Relaxed structures: Au(111) on TiO2-ended SrTiO3(001) (cubic perovskite structure)

The metal film is strained to fit the substrate, and the learned potential PET-MAD placed it. DFT then relaxed the substrate's upper half and the film's two nearest planes, with the rest of the film rigid.

The substrate's slab alone (54 O, 18 Sr and 18 Ti atoms), relaxed in r2SCAN+rVV10:
90
Lattice="3.8971 7.7941 0 -7.7941 7.7941 0 0 0 30.5806" pbc="T T F"
O -1.949 1.948 5.5
O -5.846 5.846 5.5
O -1.949 5.846 5.5
O 1.948 5.846 5.5
O -5.846 9.743 5.5
O -1.949 9.743 5.5
Sr 0.001 0.001 5.688
Sr -3.896 3.898 5.688
Sr 0.001 3.898 5.688
Sr -3.896 7.795 5.688
Sr 0.001 7.795 5.688
Sr -3.896 11.692 5.688
Ti -1.947 1.949 7.4
O 0 1.949 7.446
O -1.947 3.897 7.447
Ti -5.844 5.846 7.4
O -3.897 5.846 7.446
Ti -1.947 5.846 7.4
O 0 5.846 7.446
Ti 1.95 5.846 7.4
O -5.844 7.794 7.447
O -1.947 7.794 7.447
O 1.95 7.794 7.447
Ti -5.844 9.743 7.4
O -3.897 9.743 7.446
Ti -1.947 9.743 7.4
O 0 9.743 7.446
O -5.844 11.691 7.447
O -1.947 11.691 7.447
O -3.897 13.64 7.446
Sr 0 0 9.417
O -1.949 1.948 9.417
Sr -3.897 3.897 9.417
Sr 0 3.897 9.417
O -5.846 5.846 9.417
O -1.949 5.846 9.417
O 1.949 5.846 9.417
Sr -3.897 7.794 9.417
Sr 0 7.794 9.417
O -5.846 9.743 9.417
O -1.949 9.743 9.417
Sr -3.897 11.691 9.417
Ti -1.934 1.936 11.334
Ti -5.831 5.833 11.334
Ti -1.934 5.833 11.334
Ti 1.963 5.833 11.334
Ti -5.831 9.73 11.334
Ti -1.934 9.73 11.334
O -0.007 1.956 11.353
O -1.958 3.903 11.353
O 1.939 3.903 11.353
O -3.904 5.853 11.353
O -0.007 5.853 11.353
O -5.855 7.8 11.353
O -1.958 7.8 11.353
O 1.939 7.8 11.353
O -3.904 9.75 11.353
O -0.007 9.75 11.353
O -1.958 11.697 11.353
O -3.904 13.647 11.353
O -1.961 1.96 13.315
O -5.858 5.857 13.315
O -1.961 5.857 13.315
O 1.936 5.858 13.315
O -5.858 9.755 13.315
O -1.961 9.755 13.315
Sr -3.879 3.88 13.422
Sr 0.018 3.88 13.422
Sr -7.776 7.777 13.422
Sr -3.879 7.777 13.422
Sr 0.018 7.777 13.422
Sr -3.879 11.674 13.422
Ti -1.9 1.9 15.153
O -0.041 1.986 15.243
O -1.986 3.938 15.243
O 1.911 3.938 15.243
Ti -5.797 5.797 15.153
Ti -1.9 5.797 15.153
Ti 1.997 5.797 15.153
O -3.938 5.883 15.243
O -0.041 5.883 15.243
O -5.883 7.835 15.243
O -1.986 7.835 15.243
O 1.911 7.835 15.243
Ti -5.797 9.694 15.153
Ti -1.9 9.694 15.153
O -3.938 9.78 15.243
O -0.041 9.78 15.243
O -1.986 11.732 15.243
O -3.938 13.677 15.243

The strained film alone (48 Au atoms), relaxed in r2SCAN+rVV10:
48
Lattice="3.8971 7.7941 0 -7.7941 7.7941 0 0 0 30.5806" pbc="T T F"
Au 0.132 1.61 17.679
Au -1.492 4.208 17.679
Au 1.431 4.208 17.679
Au -6.038 6.806 17.679
Au -3.116 6.806 17.679
Au -0.193 6.806 17.679
Au 2.73 6.806 17.679
Au -4.739 9.404 17.679
Au -1.817 9.404 17.679
Au 1.106 9.404 17.679
Au -3.44 12.002 17.679
Au -0.518 12.002 17.679
Au -2.957 3.318 19.983
Au -0.034 3.318 19.983
Au -4.581 5.916 19.983
Au -1.658 5.916 19.983
Au 1.265 5.916 19.983
Au -6.205 8.514 19.983
Au -3.282 8.514 19.983
Au -0.359 8.514 19.983
Au 2.564 8.514 19.983
Au -4.906 11.112 19.983
Au -1.983 11.112 19.983
Au -3.607 13.71 19.983
Au -1.485 2.427 22.263
Au -3.109 5.025 22.263
Au -0.186 5.025 22.263
Au -4.733 7.623 22.263
Au -1.81 7.623 22.263
Au 1.113 7.623 22.263
Au -6.357 10.221 22.263
Au -3.434 10.221 22.263
Au -0.511 10.221 22.263
Au -5.058 12.819 22.263
Au -2.135 12.819 22.263
Au -3.759 15.417 22.263
Au 0.03 1.561 24.63
Au -1.594 4.159 24.63
Au 1.329 4.159 24.63
Au -6.14 6.757 24.63
Au -3.217 6.757 24.63
Au -0.295 6.757 24.63
Au 2.628 6.757 24.63
Au -4.841 9.355 24.63
Au -1.918 9.355 24.63
Au 1.004 9.355 24.63
Au -3.542 11.953 24.63
Au -0.619 11.953 24.63
